Relaxed structures: MoSSe on phosphorene

In the stack, the two sheets are strained by up to about 3% to share a cell.

The stack (Mo10P24S10Se10), relaxed in r2SCAN+rVV10:
54
Lattice="5.6236 0 0 0.0935 16.1026 0 0 0 22.8231" pbc="T T F"
P 5.288 0.248 7.001
P 5.037 2.435 6.993
P 1.557 2.933 6.996
P 1.302 5.118 6.994
P 3.445 5.615 7
P 3.193 7.802 7.001
P 5.337 8.301 6.997
P 5.083 10.488 6.997
P 1.602 10.984 6.998
P 1.35 13.17 6.998
P 3.493 13.668 6.989
P 3.24 15.855 6.998
P 2.478 0.248 9.087
P 2.226 2.439 9.084
P 4.375 2.926 9.078
P 4.112 5.117 9.086
P 0.633 5.617 9.078
P 0.376 7.805 9.084
P 2.528 8.297 9.089
P 2.272 10.486 9.085
P 4.418 10.987 9.083
P 4.156 13.176 9.072
P 0.681 13.663 9.086
P 0.425 15.855 9.09
Se 4.063 0.17 12.601
Se 1.253 1.776 12.603
Se 4.076 3.394 12.61
Se 1.28 4.998 12.606
Se 4.097 6.613 12.601
Se 1.297 8.222 12.608
Se 4.113 9.826 12.603
Se 1.311 11.445 12.601
Se 4.137 13.05 12.611
Se 1.333 14.664 12.606
Mo 0.307 0.171 14.303
Mo 3.128 1.78 14.3
Mo 0.327 3.391 14.302
Mo 3.149 5.004 14.303
Mo 0.345 6.611 14.3
Mo 3.168 8.222 14.303
Mo 0.363 9.834 14.3
Mo 3.184 11.441 14.301
Mo 0.385 13.053 14.303
Mo 3.205 14.665 14.302
S 4.06 0.169 15.826
S 1.257 1.78 15.827
S 4.079 3.389 15.827
S 1.277 5 15.826
S 4.097 6.611 15.828
S 1.294 8.22 15.826
S 4.116 9.832 15.827
S 1.314 11.44 15.828
S 4.135 13.051 15.826
S 1.332 14.662 15.828
